Relaxed crystal structures

SiC (Pbca), relaxed in PBE:
{"group": "Pbca", "cell": {"a": 6.168, "b": 5.373, "c": 5.293}, "sites": [["Si", "8c", 0.1333, 0.913, 0.8255], ["C", "8c", 0.1336, 0.9083, 0.1884]]}

GeSi3C4 (Pmn21), relaxed in PBE:
{"group": "Pmn2_1", "cell": {"a": 6.259, "b": 5.42, "c": 5.145}, "sites": [["Ge", "2a", 0, 0.1657, 0], ["Si", "2a", 0, 0.829, 0.499], ["Si", "4b", 0.2498, 0.3348, 0.4991], ["C", "2a", 0, 0.1636, 0.3895], ["C", "2a", 0, 0.8202, 0.8697], ["C", "4b", 0.2583, 0.3385, 0.8696]]}
